Relaxed structures: Ge/GaAs0.4375Sb0.5625 on In0.25Al0.125Ga0.625As(110)

Each layer is strained to the substrate's lattice, and an alloy is one quasirandom cell.

Bulk Ge, strained in its (110) plane (Ge), relaxed in r2SCAN+rVV10:
{"group": "Imma", "cell": {"a": 3.965, "b": 4.074, "c": 5.762}, "sites": [["Ge", "4e", 0, 0.25, 0.1234]]}

Bulk GaAs0.4375Sb0.5625, strained in its (110) plane (7 As, 16 Ga and 9 Sb atoms), relaxed in r2SCAN+rVV10:
32
Lattice="8.1487 0 0 0 11.524 0 0 0 8.4893" pbc="T T T"
As 2.015 4.339 1.129
Sb 6.126 4.321 1.111
As 2.024 10.032 1.093
As 6.13 10.046 1.121
Ga 4.07 11.363 1.083
Ga 0.097 5.812 1.164
Ga 3.971 5.78 1.177
Ga 0.013 11.44 1.157
As 0.052 1.358 3.147
Ga 1.953 2.875 3.084
As 4.044 7.244 3.143
As 0.027 7.254 3.144
Ga 6.108 8.578 3.088
Sb 4.049 1.371 3.156
Ga 6.222 2.756 3.177
Ga 2.038 8.662 3.167
Ga 0.105 0.009 5.197
Sb 6.131 4.33 5.242
Ga 0.005 5.92 5.193
Ga 4.07 5.884 5.179
Sb 2.019 4.325 5.27
As 2.014 10.03 5.256
Sb 6.12 10.041 5.279
Ga 3.954 11.464 5.297
Ga 6.115 2.907 7.419
Ga 2.02 8.821 7.421
Sb 0.034 1.373 7.451
Sb 4.036 1.381 7.466
Sb 0.027 7.22 7.455
Sb 4.045 7.22 7.453
Ga 2.027 3.012 7.556
Ga 6.124 8.74 7.555

A superlattice of the two layers (14 As, 32 Ga, 64 Ge and 18 Sb atoms), relaxed in r2SCAN:
128
Lattice="8.1487 0 0 0 11.524 0 0 0 32.8394" pbc="T T T"
Ge 6.108 4.347 1.007
Ge 2.039 4.356 1.033
Ge 2.041 10.125 0.987
Ge 6.107 10.128 1.033
Ge 0.002 5.733 1.106
Ge 4.071 5.745 1.086
Ge 0.002 11.503 1.106
Ge 4.071 11.51 1.137
Ge 4.076 1.519 3.041
Ge 8.146 1.518 3.019
Ge 2.038 2.922 3.024
Ge 6.11 2.931 3.012
Ge 4.077 7.272 3.012
Ge 8.145 7.271 3.019
Ge 2.036 8.678 2.982
Ge 6.112 8.685 3.017
Ge 0 0.037 4.991
Ge 4.074 0.034 5
Ge 2.036 4.38 5.005
Ge 6.112 4.381 4.995
Ge 0 5.802 4.997
Ge 4.074 5.801 4.993
Ge 2.036 10.135 4.977
Ge 6.112 10.138 5.003
Ge 0.001 1.491 6.98
Ge 4.073 1.491 6.979
Ge 2.037 2.918 6.989
Ge 6.111 2.915 6.973
Ge 0.001 7.26 6.981
Ge 4.073 7.26 6.98
Ge 2.036 8.683 6.973
Ge 6.112 8.681 6.989
Ge 0.001 0.034 8.967
Ge 4.074 0.032 8.958
Ge 2.036 4.376 8.976
Ge 6.113 4.377 8.951
Ge 0 5.799 8.963
Ge 4.075 5.799 8.965
Ge 2.037 10.131 8.969
Ge 6.112 10.133 8.978
Ge 4.077 1.498 10.926
Ge 8.147 1.497 10.947
Ge 6.111 2.923 10.93
Ge 2.038 2.917 10.962
Ge 4.077 7.247 10.959
Ge 8.146 7.245 10.955
Ge 2.037 8.666 10.958
Ge 6.112 8.676 10.969
Ge 0.006 0.042 12.931
Ge 4.068 0.05 12.902
Ge 6.109 4.373 12.917
Ge 0.001 5.794 12.945
Ge 2.04 10.156 12.922
Ge 6.108 10.151 12.948
Ge 2.041 4.379 12.951
Ge 4.075 5.805 12.958
Ge 6.11 2.81 14.814
Ge 4.063 1.425 14.925
Ge 2.036 2.875 14.907
Ge 0.019 7.24 14.933
Ge 6.118 8.625 14.89
Ge 2.033 8.655 14.874
Ge 0.009 1.434 14.955
Ge 4.057 7.235 14.966
Ga 4.077 11.381 16.802
As 2.014 4.306 16.934
Ga 0.094 5.834 16.915
Ga 3.972 5.799 16.946
As 2.026 10.015 16.941
As 6.129 10.007 16.925
Ga 0.005 11.467 16.904
Sb 6.127 4.304 16.965
Ga 1.954 2.826 18.892
Ga 6.109 8.528 18.907
As 0.054 1.297 18.967
Sb 4.046 1.304 18.957
Ga 6.222 2.696 19.007
As 0.031 7.198 18.965
As 4.04 7.194 18.971
Ga 2.037 8.624 19.012
Ga 4.069 5.841 21.003
Ga 0.005 5.869 21.014
Ga 0.107 11.492 21.025
Sb 2.021 4.277 21.077
Sb 6.129 4.281 21.066
As 2.014 9.989 21.094
Sb 6.122 9.999 21.091
Ga 3.955 11.422 21.117
Ga 6.115 2.865 23.249
Sb 0.034 1.333 23.274
Sb 4.037 1.338 23.288
Sb 0.027 7.168 23.278
Sb 4.045 7.172 23.275
Ga 2.021 8.772 23.251
Ga 2.029 2.969 23.364
Ga 6.125 8.69 23.363
As 2.016 4.289 25.424
Sb 6.123 4.27 25.435
As 2.024 9.993 25.4
As 6.129 10.001 25.413
Ga 4.071 11.322 25.398
Ga 3.969 5.732 25.481
Ga 0.095 5.758 25.475
Ga 0.011 11.394 25.462
Ga 1.951 2.824 27.373
As 0.03 7.208 27.447
As 4.042 7.199 27.441
Ga 6.108 8.524 27.369
As 0.051 1.306 27.453
Sb 4.046 1.318 27.487
Ga 6.222 2.703 27.503
Ga 2.038 8.622 27.465
Sb 2.013 4.275 29.547
Ga 4.072 5.819 29.46
Ga 0.001 5.873 29.494
Ga 0.099 11.476 29.499
Sb 6.136 4.275 29.571
As 2.011 9.97 29.561
Sb 6.126 9.973 29.559
Ga 3.964 11.396 29.63
Sb 0.018 1.394 31.718
Sb 4.06 7.198 31.711
Sb 4.056 1.397 31.763
Ga 6.115 2.976 31.84
Sb 0.012 7.202 31.756
Ga 2.03 8.821 31.757
Ga 2.032 3.011 31.856
Ga 6.114 8.754 31.875
